Relaxed structures from a DFT study of interstitial H near the interface of Al2O3 on Si(001)

They can include metastable forms and reference structures, such as a clean host or a free molecule. Learned potentials proposed many of the starting structures, and made any amorphous part.

A periodic cell (Al54H5O93Si104, charge -1), relaxed in r2SCAN:
256
Lattice="10.8885 0 0 0 10.8885 0 0.0498 0.3116 31.9149" pbc="T T T"
O 1.469 4.258 0.009
O 4.076 7.045 0.135
Si 8.46 2.506 0.483
Si 0.243 5.3 0.514
Si 5.138 5.875 0.548
Si 6.007 10.441 0.481
Si 3.07 8.256 0.598
Si 0.123 0.076 0.729
Si 2.553 3.185 0.698
Si 7.729 8.767 0.651
H 1.081 9.786 0.933
Si 1.384 7.003 1.747
Si 6.892 1.35 1.811
Si 9.561 4.152 1.841
Si 6.809 6.969 1.842
Si 4.273 9.698 1.945
Si 9.439 9.726 1.929
Si 1.404 1.573 1.972
Si 4.099 4.326 1.989
Si 5.524 2.828 3.136
Si 8.218 5.583 3.148
Si 10.89 8.311 3.15
Si 2.839 0.186 3.219
Si 10.88 2.875 3.312
Si 2.69 5.68 3.274
Si 5.507 8.282 3.333
Si 8.157 0.146 3.364
Si 6.855 4.218 4.527
Si 1.406 9.678 4.516
Si 4.167 1.533 4.596
Si 1.373 4.261 4.625
Si 9.564 6.947 4.558
Si 4.089 6.967 4.648
Si 9.55 1.509 4.669
Si 6.842 9.642 4.701
Si 0.063 0.129 5.94
Si 2.768 2.883 5.943
Si 5.482 5.568 5.924
Si 5.475 0.156 6.001
Si 8.186 2.895 5.973
Si 0.018 5.611 5.974
Si 2.733 8.347 5.96
Si 8.232 8.281 5.99
Si 1.405 1.504 7.31
Si 6.844 1.522 7.349
Si 4.126 4.233 7.307
Si 9.552 4.245 7.337
Si 6.837 6.924 7.32
Si 1.392 6.973 7.33
Si 4.092 9.684 7.341
Si 9.596 9.671 7.319
Si 2.739 0.146 8.702
Si 8.231 0.146 8.68
Si 0.028 2.86 8.675
Si 5.469 2.888 8.687
Si 2.772 5.597 8.668
Si 8.197 5.592 8.704
Si 0.043 8.33 8.698
Si 5.473 8.306 8.675
Si 4.111 1.514 10.027
Si 1.397 4.233 10.018
Si 9.557 6.984 10.041
Si 6.859 9.668 10.027
Si 9.567 1.504 10.079
Si 6.84 4.229 10.061
Si 4.129 6.94 10.059
Si 1.382 9.678 10.086
Si 5.513 0.178 11.355
Si 2.736 2.851 11.378
Si 8.17 2.855 11.432
Si 0.035 5.614 11.36
Si 5.527 5.61 11.437
Si 2.752 8.294 11.412
Si 8.202 8.321 11.431
Si 0.019 0.139 11.472
Si 4.153 4.176 12.69
Si 9.532 4.29 12.703
Si 4.174 9.687 12.667
Si 1.395 1.52 12.803
Si 6.822 1.481 12.832
Si 1.372 6.932 12.775
Si 6.895 6.965 12.85
Si 9.51 9.68 12.85
Si 2.811 5.518 14.005
Si 10.833 2.94 14.056
Si 5.518 8.421 14.099
Si 2.845 10.99 14.057
Si 5.439 2.858 14.164
Si 8.263 5.568 14.225
Si 10.868 8.274 14.164
Si 8.138 0.145 14.277
Si 4.138 6.971 15.258
Si 1.432 4.19 15.363
Si 1.426 9.674 15.367
Si 9.487 1.657 15.523
Si 6.816 4.191 15.537
Si 4.089 1.469 15.56
Si 9.586 6.94 15.684
Si 6.753 9.679 15.721
Si 0.449 0.604 16.416
Si 2.149 2.283 16.573
Si 5.674 5.9 16.644
Si 2.663 8.138 16.615
Si 0.509 5.805 16.755
Si 7.941 2.724 17.047
Si 7.96 8.095 17.029
Si 5.576 0.428 17.1
O 1.563 7.017 17.162
O 6.838 6.898 17.292
O 6.95 1.38 17.516
H 0.137 0.312 17.843
H 4.877 5.358 17.762
O 3.588 8.719 17.794
O 2.192 2.355 18.237
O 0.424 5.037 18.201
O 8.508 8.746 18.398
O 8.278 3.348 18.476
O 5.173 0.375 18.739
Al 1.052 3.629 19.247
Al 1.604 0.853 19.285
O 1.498 10.028 19.276
Al 7.01 0.881 19.415
Al 3.733 8.265 19.453
O 8.771 0.606 19.603
O 2.494 4.67 19.593
O 5.434 7.618 19.592
O 0.329 2.053 19.668
Al 1.157 6.05 19.749
O 5.412 4.7 19.823
O 7.919 5.613 19.861
Al 8.639 9.629 19.936
Al 6.256 6.156 20.032
O 2.248 7.473 19.998
O 10.69 7.209 20.09
Al 7.628 3.775 20.151
O 6.574 2.295 20.317
O 6.898 10.154 20.312
Al 4.423 0.203 20.428
Al 0.857 8.783 20.355
O 2.879 1.05 20.516
Al 9.824 1.598 20.625
Al 3.9 4.426 20.576
O 0.263 4.684 20.567
Al 9.125 6.624 20.709
O 4.277 9.393 20.706
O 10.169 9.628 20.799
Al 6.021 8.701 20.98
O 8.083 8.103 21.09
O 9.067 3.128 21.161
O 4.131 3.032 21.628
O 6.102 6.626 21.78
O 5.23 0.726 21.924
O 10.625 0.93 22.028
O 3.408 5.499 21.999
Al 2.794 1.92 22.061
Al 5.847 2.497 22.073
O 6.928 4.057 22.053
O 1.379 9.216 22.109
Al 10.453 4.426 22.15
O 9.089 5.68 22.234
O 1.511 3.135 22.353
Al 10.636 10.036 22.513
O 6.218 9.137 22.742
Al 4.654 6.463 22.756
O 7.371 1.666 22.901
Al 8.21 8.44 22.896
Al 6.671 10.929 22.912
Al 8.328 3.117 22.974
Al 2.178 4.647 22.979
O 0.725 5.608 23.056
Al 7.226 5.57 23.107
O 10.001 8.3 23.175
O 8.359 10.217 23.232
O 2.17 0.906 23.337
O 3.983 7.96 23.261
O 10.071 3.159 23.446
Al 2.433 8.776 23.409
Al 0.415 1.788 23.527
O 5.303 2.723 23.97
O 5.49 5.558 23.981
Al 10.909 6.992 23.956
O 7.654 7.144 23.959
O 10.733 10.838 24.23
O 7.957 4.342 24.31
Al 4.985 9.179 24.28
O 3.003 4.101 24.409
O 5.75 10.828 24.507
O 1.47 7.849 24.573
Al 4.755 4.196 24.715
O 3.223 9.78 24.697
Al 9.123 10.498 24.832
Al 2.167 0.454 25.097
Al 5.088 1.422 25.105
O 1.047 2.059 25.298
O 10.244 6.16 25.357
Al 8.874 5.052 25.603
O 5.705 8.274 25.639
O 3.458 1.582 25.714
Al 7.399 7.674 25.656
O 8.537 9.058 25.68
Al 2.308 3.179 25.867
O 8.551 0.628 26.165
Al 1.992 8.433 26.209
O 7.71 6.082 26.441
O 1.427 10.214 26.404
O 4.481 4.343 26.486
O 1.847 4.942 26.488
O 5.883 2.029 26.57
O 9.886 4.218 26.812
O 3.466 7.434 26.763
Al 0.285 5.739 26.917
Al 3.37 5.697 27.075
Al 7.366 1.384 27.182
O 0.795 7.52 27.179
Al 5.179 8.102 27.413
Al 8.224 9.754 27.356
O 2.71 2.916 27.746
Al 4.718 2.865 27.687
O 7.261 8.277 27.659
Al 0.411 10.858 27.738
O 9.934 9.714 27.931
Al 9.702 2.967 28.004
O 7.98 2.659 28.173
Al 7.617 6.577 28.171
O 7.053 10.89 28.202
O 10.625 1.508 28.328
O 5.656 6.546 28.274
O 4.695 9.443 28.339
O 9.446 6.866 28.504
Al 10.636 8.13 28.482
O 0.546 5.231 28.676
O 4.414 1.36 28.767
Al 2.677 1.538 28.943
O 5.611 3.776 28.947
O 3.319 5.272 28.859
O 1.83 10.912 28.869
Al 1.906 4.185 28.965
Al 5.446 10.762 29.114
O 7.961 5.226 29.3
Al 5.011 5.393 29.427
Al 7.294 3.632 29.538
Al 9.823 5.398 29.612
O 9.931 3.528 29.67
O 1.641 2.669 29.923
O 0.552 8.585 29.88
Al 10.821 2.06 30.276
Al 1.466 9.915 30.336
O 5.734 10.937 30.821
O 0.461 0.404 30.965
O 5.548 5.515 31.042
O 7.543 3.136 31.149
O 10.303 6.019 31.151
H 8.221 8.703 31.187
O 2.86 9.475 31.203
H 3.433 2.872 31.544
O 9.841 1.979 31.833

A periodic cell (Al54H5O93Si104, charge +1), relaxed in r2SCAN:
256
Lattice="10.8885 0 0 0 10.8885 0 0.0498 0.3116 31.9149" pbc="T T T"
O 4.067 7.091 0.08
Si 0.594 5.533 0.258
Si 8.292 2.516 0.515
Si 2.649 3.264 0.529
Si 5.145 5.929 0.525
Si 5.999 10.408 0.468
Si 10.667 0.446 0.645
Si 7.735 8.759 0.609
Si 3.067 8.249 0.67
O 10.793 4.379 1.128
Si 6.832 1.291 1.825
Si 1.401 1.647 1.844
Si 1.48 7.014 1.836
Si 6.814 6.983 1.829
Si 4.287 9.705 1.936
Si 9.485 9.693 1.857
Si 9.438 3.969 1.982
Si 4.109 4.359 1.952
Si 2.81 0.204 3.144
Si 5.494 2.817 3.122
Si 0.018 8.308 3.146
Si 8.198 5.592 3.15
Si 8.179 0.101 3.336
Si 2.697 5.614 3.316
Si 5.491 8.26 3.327
Si 10.838 2.735 3.399
Si 6.848 4.191 4.52
Si 1.415 9.681 4.5
Si 4.13 1.527 4.57
Si 1.336 4.21 4.629
Si 9.556 6.943 4.552
Si 9.531 1.394 4.742
Si 4.096 6.932 4.66
Si 6.839 9.613 4.682
Si 5.488 5.537 5.936
Si 2.74 8.333 5.947
Si 5.465 0.145 5.968
Si 2.748 2.856 5.951
Si 8.178 2.863 5.973
Si 10.896 5.597 5.968
Si 8.222 8.264 5.993
Si 0.069 10.945 5.99
Si 1.401 1.474 7.326
Si 6.827 1.5 7.343
Si 4.118 4.206 7.309
Si 9.544 4.226 7.332
Si 6.838 6.898 7.327
Si 1.389 6.96 7.321
Si 4.098 9.668 7.33
Si 9.587 9.621 7.351
Si 2.745 0.122 8.706
Si 8.222 0.128 8.68
Si 0.022 2.842 8.677
Si 5.461 2.865 8.691
Si 2.769 5.582 8.664
Si 8.196 5.568 8.711
Si 0.043 8.291 8.717
Si 5.473 8.289 8.673
Si 4.111 1.491 10.035
Si 1.395 4.217 10.018
Si 6.856 9.649 10.031
Si 9.56 1.488 10.081
Si 6.834 4.208 10.065
Si 4.127 6.924 10.059
Si 9.557 6.952 10.057
Si 1.382 9.656 10.089
Si 5.515 0.159 11.364
Si 2.736 2.836 11.38
Si 8.168 2.839 11.438
Si 0.038 5.59 11.373
Si 5.526 5.596 11.439
Si 2.753 8.276 11.418
Si 8.203 8.304 11.435
Si 0.019 0.123 11.472
Si 4.153 4.162 12.693
Si 9.531 4.271 12.712
Si 4.174 9.67 12.673
Si 1.396 1.506 12.806
Si 6.824 1.465 12.84
Si 1.374 6.916 12.784
Si 6.895 6.952 12.855
Si 9.512 9.666 12.854
Si 2.816 5.505 14.012
Si 10.836 2.925 14.062
Si 5.521 8.408 14.106
Si 2.848 10.979 14.061
Si 5.443 2.848 14.169
Si 8.267 5.559 14.232
Si 10.871 8.261 14.171
Si 8.144 11.021 14.284
Si 4.144 6.957 15.265
Si 1.433 4.18 15.37
Si 1.43 9.664 15.372
Si 9.493 1.645 15.53
Si 6.821 4.184 15.542
Si 4.094 1.459 15.564
Si 9.59 6.93 15.695
Si 6.756 9.671 15.727
Si 0.453 0.593 16.426
Si 2.154 2.274 16.577
Si 2.671 8.13 16.621
Si 5.68 5.89 16.656
Si 0.516 5.798 16.768
Si 7.963 8.089 17.039
Si 5.588 0.426 17.108
Si 7.952 2.724 17.053
O 1.57 7.012 17.17
O 6.844 6.889 17.306
O 6.962 1.381 17.52
H 4.883 5.345 17.773
O 3.605 8.714 17.791
H 0.141 0.304 17.854
O 2.206 2.353 18.239
O 0.437 5.033 18.215
O 8.507 8.753 18.403
O 8.286 3.348 18.483
O 5.193 0.378 18.749
Al 1.624 0.858 19.291
Al 1.079 3.63 19.255
O 1.527 10.032 19.277
Al 7.027 0.898 19.422
Al 3.748 8.278 19.454
O 8.789 0.62 19.606
O 2.524 4.673 19.593
O 5.451 7.628 19.601
O 0.352 2.058 19.683
O 5.446 4.704 19.846
Al 1.185 6.052 19.756
O 7.945 5.621 19.87
Al 8.657 9.645 19.935
Al 6.282 6.17 20.031
O 2.27 7.479 20.006
O 10.713 7.212 20.094
Al 7.645 3.788 20.158
O 6.596 2.305 20.34
Al 0.876 8.787 20.347
O 6.919 10.177 20.342
Al 4.442 0.214 20.435
O 2.898 1.059 20.522
Al 9.839 1.614 20.63
Al 3.924 4.432 20.583
O 0.308 4.686 20.591
Al 9.147 6.636 20.709
O 4.295 9.405 20.713
O 10.19 9.638 20.797
Al 6.037 8.715 20.981
O 8.104 8.116 21.09
O 9.091 3.149 21.178
O 4.146 3.044 21.65
O 6.134 6.636 21.787
O 5.236 0.743 21.943
O 10.628 0.938 22.04
O 3.423 5.504 22.012
Al 2.82 1.914 22.072
Al 5.867 2.517 22.087
O 6.956 4.071 22.082
O 1.399 9.225 22.105
Al 10.462 4.43 22.157
O 9.114 5.707 22.251
O 1.529 3.114 22.399
Al 10.663 10.047 22.508
Al 4.675 6.474 22.747
O 6.234 9.143 22.748
O 7.393 1.675 22.924
Al 8.233 8.452 22.884
Al 6.684 10.94 22.902
Al 8.341 3.135 22.998
Al 2.201 4.64 22.995
O 0.742 5.598 23.081
Al 7.247 5.596 23.112
O 10.023 8.325 23.176
O 2.182 0.876 23.333
O 4.012 7.977 23.257
O 8.358 10.22 23.26
Al 2.455 8.771 23.389
Al 0.428 1.796 23.526
O 10.083 3.168 23.473
Al 0.043 7.007 23.933
O 5.358 2.766 23.989
O 5.515 5.597 23.992
O 7.689 7.174 23.982
O 10.741 10.856 24.244
O 7.987 4.387 24.346
Al 5.018 9.183 24.275
O 3.038 4.089 24.423
O 5.765 10.836 24.51
O 1.496 7.848 24.56
Al 4.786 4.235 24.729
O 3.22 9.722 24.765
Al 9.133 10.517 24.831
Al 2.206 0.46 25.078
Al 5.131 1.446 25.093
O 1.06 2.039 25.34
O 10.275 6.241 25.379
Al 8.892 5.151 25.611
O 3.496 1.559 25.656
Al 7.429 7.732 25.658
O 5.735 8.311 25.662
O 8.605 9.085 25.74
Al 2.33 3.177 25.875
Al 2.091 8.494 26.139
O 8.572 0.635 26.217
O 1.861 4.975 26.438
O 1.446 10.256 26.404
O 4.54 4.431 26.505
O 7.76 6.178 26.501
O 5.898 2.069 26.583
O 3.493 7.441 26.797
O 9.922 4.352 26.856
Al 0.36 5.768 26.887
Al 3.346 5.689 27.09
Al 7.39 1.466 27.201
O 0.861 7.597 27.182
Al 5.179 8.153 27.42
Al 8.226 9.856 27.364
Al 0.412 11.027 27.61
O 2.823 2.905 27.654
Al 4.722 2.926 27.672
O 7.265 8.395 27.712
Al 9.726 3.114 28.026
O 9.983 9.853 27.994
O 8.021 2.761 28.173
Al 7.612 6.703 28.214
O 10.615 1.622 28.336
O 5.702 6.638 28.336
Al 10.633 8.247 28.327
O 4.671 9.502 28.34
O 7.077 10.989 28.25
O 9.436 7.066 28.613
O 0.582 5.385 28.722
O 4.447 1.419 28.824
Al 2.713 1.654 28.877
O 5.631 3.85 28.933
O 3.323 5.332 28.914
O 1.786 11.023 28.858
Al 5.454 10.818 29.099
O 8.019 5.319 29.324
Al 5.027 5.455 29.422
Al 7.297 3.73 29.512
Al 1.866 4.513 29.543
Al 9.844 5.553 29.606
O 9.99 3.643 29.725
H 0.595 8.702 29.722
O 1.656 2.718 29.921
Al 10.841 2.115 30.162
Al 1.406 10.048 30.262
O 5.683 10.896 30.827
O 0.353 0.404 30.977
O 5.57 5.542 31.043
O 10.509 6.31 31.049
O 7.518 3.162 31.107
H 8.201 8.683 31.139
O 2.484 9.385 31.345
O 1.876 4.823 31.43
H 3.572 2.883 31.46
O 9.743 1.967 31.825

A periodic cell (Al54H5O93Si104, charge +1), relaxed in HSE06:
256
Lattice="10.8885 0 0 0 10.8885 0 0.0498 0.3116 31.9149" pbc="T T T"
O 1.429 4.241 0.061
O 4.012 7.066 0.13
Si 8.354 2.586 0.548
Si 0.26 5.327 0.541
Si 5.101 5.908 0.541
Si 5.988 10.438 0.504
Si 10.668 0.459 0.709
Si 2.547 3.19 0.712
Si 3.023 8.213 0.749
Si 7.714 8.776 0.666
Si 6.857 1.344 1.848
Si 9.54 4.201 1.842
Si 1.382 6.952 1.879
Si 6.781 6.982 1.853
Si 9.474 9.707 1.907
Si 1.414 1.561 1.974
Si 4.1 4.335 1.993
Si 4.283 9.689 1.99
Si 2.826 0.163 3.244
Si 5.509 2.841 3.164
Si 8.19 5.608 3.166
Si 0.019 8.329 3.201
Si 10.875 2.889 3.307
Si 2.718 5.646 3.346
Si 8.191 0.152 3.364
Si 5.517 8.283 3.373
Si 6.85 4.226 4.549
Si 4.147 1.543 4.607
Si 9.543 6.965 4.575
Si 1.409 9.687 4.567
Si 9.555 1.528 4.68
Si 1.369 4.249 4.657
Si 4.101 6.972 4.691
Si 6.862 9.652 4.71
Si 0.062 0.149 5.964
Si 5.48 0.168 5.998
Si 2.761 2.879 5.974
Si 8.185 2.905 5.988
Si 0.012 5.624 5.981
Si 5.491 5.572 5.956
Si 2.74 8.348 5.994
Si 8.231 8.295 6.018
Si 1.407 1.508 7.341
Si 4.127 4.237 7.324
Si 9.553 4.256 7.348
Si 6.842 6.932 7.345
Si 1.39 6.976 7.348
Si 9.599 9.684 7.337
Si 6.843 1.531 7.357
Si 4.107 9.694 7.353
Si 2.75 0.15 8.716
Si 8.232 0.158 8.69
Si 0.03 2.873 8.69
Si 5.472 2.895 8.699
Si 2.775 5.602 8.682
Si 8.205 5.601 8.72
Si 0.049 8.341 8.71
Si 5.48 8.316 8.691
Si 4.119 1.521 10.039
Si 1.403 4.24 10.03
Si 6.867 9.677 10.038
Si 9.57 1.515 10.088
Si 6.845 4.237 10.069
Si 4.133 6.949 10.068
Si 9.566 6.994 10.052
Si 1.392 9.684 10.096
Si 5.523 0.187 11.362
Si 2.743 2.858 11.387
Si 8.176 2.866 11.437
Si 0.047 5.625 11.366
Si 5.534 5.621 11.441
Si 2.76 8.301 11.42
Si 8.211 8.331 11.437
Si 0.029 0.149 11.475
Si 4.161 4.186 12.692
Si 9.542 4.301 12.702
Si 4.185 9.694 12.668
Si 1.405 1.527 12.811
Si 6.831 1.492 12.834
Si 1.382 6.94 12.782
Si 9.523 9.689 12.85
Si 6.904 6.973 12.852
Si 2.823 5.527 14.007
Si 10.842 2.951 14.053
Si 5.528 8.428 14.098
Si 2.861 10.999 14.056
Si 5.452 2.873 14.162
Si 8.279 5.58 14.222
Si 10.878 8.281 14.164
Si 8.153 0.155 14.269
Si 4.155 6.974 15.26
Si 1.44 4.2 15.358
Si 1.446 9.675 15.358
Si 9.501 1.664 15.515
Si 6.836 4.204 15.529
Si 4.106 1.482 15.551
Si 9.6 6.948 15.684
Si 6.773 9.688 15.706
Si 0.473 0.613 16.392
Si 2.16 2.292 16.554
Si 5.699 5.911 16.644
Si 2.675 8.137 16.613
Si 0.521 5.81 16.76
Si 7.958 2.734 17.035
Si 7.975 8.109 17.023
Si 5.605 0.439 17.078
O 1.571 7.023 17.152
O 6.851 6.921 17.287
O 6.975 1.387 17.499
H 0.168 0.33 17.825
H 4.921 5.36 17.77
O 3.59 8.712 17.799
O 2.179 2.36 18.219
O 0.445 5.047 18.213
O 8.513 8.764 18.393
O 8.279 3.344 18.472
O 5.213 0.38 18.718
Al 1.08 3.625 19.242
Al 1.613 0.855 19.273
O 1.485 10.035 19.292
Al 7.033 0.897 19.392
Al 3.725 8.268 19.455
O 8.789 0.611 19.602
O 2.516 4.668 19.599
O 5.422 7.605 19.634
O 0.354 2.055 19.691
Al 1.167 6.043 19.749
O 5.435 4.689 19.84
O 7.924 5.61 19.866
Al 8.648 9.642 19.926
O 2.245 7.476 20.006
Al 7.627 3.776 20.136
Al 6.265 6.152 20.052
O 10.693 7.198 20.099
O 6.586 2.29 20.32
Al 0.852 8.777 20.349
O 6.913 10.18 20.324
Al 4.455 0.219 20.393
O 2.909 1.058 20.487
Al 9.837 1.605 20.624
Al 3.917 4.42 20.579
O 0.306 4.667 20.586
Al 9.119 6.637 20.697
O 4.288 9.415 20.684
O 10.163 9.617 20.815
Al 6.022 8.734 20.957
O 8.071 8.107 21.08
O 9.071 3.136 21.16
O 4.143 3.032 21.642
O 6.128 6.585 21.808
O 5.22 0.732 21.923
O 10.61 0.922 22.045
O 3.417 5.487 22.014
Al 2.841 1.877 22.055
Al 5.861 2.493 22.061
O 6.938 4.044 22.069
Al 10.424 4.437 22.133
O 1.376 9.197 22.113
O 9.09 5.702 22.233
O 1.549 3.075 22.403
Al 10.652 10.029 22.515
O 6.211 9.128 22.731
Al 4.665 6.456 22.757
O 7.367 1.659 22.916
Al 8.205 8.436 22.876
Al 6.658 10.924 22.904
Al 8.328 3.111 22.967
Al 2.178 4.624 22.966
O 0.721 5.581 23.06
Al 7.229 5.571 23.095
O 9.994 8.305 23.187
O 2.197 0.848 23.323
O 3.992 7.961 23.263
O 8.326 10.198 23.289
O 10.075 3.166 23.434
Al 2.429 8.748 23.397
Al 0.44 1.812 23.485
Al 10.907 6.981 23.925
O 5.303 2.724 23.981
O 5.491 5.572 24.008
O 7.666 7.149 23.965
O 10.748 10.81 24.247
O 7.971 4.354 24.313
Al 4.995 9.156 24.276
O 2.994 4.136 24.436
O 5.709 10.813 24.492
O 1.471 7.817 24.56
Al 4.757 4.197 24.703
O 3.178 9.695 24.78
Al 9.142 10.455 24.844
Al 2.144 0.44 25.071
Al 5.087 1.415 25.093
O 1.054 2.045 25.284
O 10.275 6.167 25.363
Al 8.884 5.079 25.587
Al 7.42 7.679 25.643
O 3.454 1.558 25.69
O 5.738 8.298 25.661
O 8.6 9.022 25.748
Al 2.343 3.136 25.834
Al 2.066 8.474 26.137
O 8.557 0.561 26.229
O 1.428 10.249 26.433
O 4.5 4.319 26.487
O 7.747 6.114 26.46
O 5.881 1.992 26.583
O 1.872 4.885 26.588
O 9.888 4.246 26.814
O 3.494 7.428 26.754
Al 0.312 5.737 26.888
Al 3.425 5.695 27.054
Al 7.368 1.379 27.205
O 0.848 7.55 27.17
Al 5.202 8.112 27.424
Al 8.218 9.778 27.371
Al 4.729 2.849 27.686
O 2.736 2.856 27.72
O 7.259 8.306 27.717
Al 0.389 10.936 27.683
Al 9.68 3.031 28.016
O 9.963 9.765 27.997
O 7.979 2.674 28.183
Al 7.61 6.6 28.18
O 10.617 1.565 28.34
O 5.667 6.537 28.267
Al 10.604 8.153 28.341
O 7.06 10.904 28.252
O 4.689 9.422 28.387
O 9.444 6.916 28.544
O 0.529 5.251 28.667
O 4.41 1.337 28.788
Al 1.914 4.184 28.8
O 3.328 5.265 28.834
Al 2.684 1.517 28.94
O 1.743 10.897 28.939
O 5.612 3.775 28.955
Al 5.455 10.748 29.136
O 7.992 5.248 29.316
Al 5.003 5.395 29.42
Al 7.29 3.661 29.537
Al 9.848 5.441 29.622
O 9.927 3.561 29.71
O 1.643 2.689 29.869
O 0.435 8.52 29.94
Al 10.849 2.106 30.203
Al 1.35 9.975 30.402
H 0.277 7.755 30.552
O 5.684 10.912 30.852
O 0.36 0.424 31.044
O 5.523 5.56 31.035
O 7.538 3.161 31.146
O 10.483 6.202 31.098
H 8.197 8.711 31.199
H 3.391 2.878 31.534
O 2.517 9.469 31.476
O 9.788 2.004 31.881
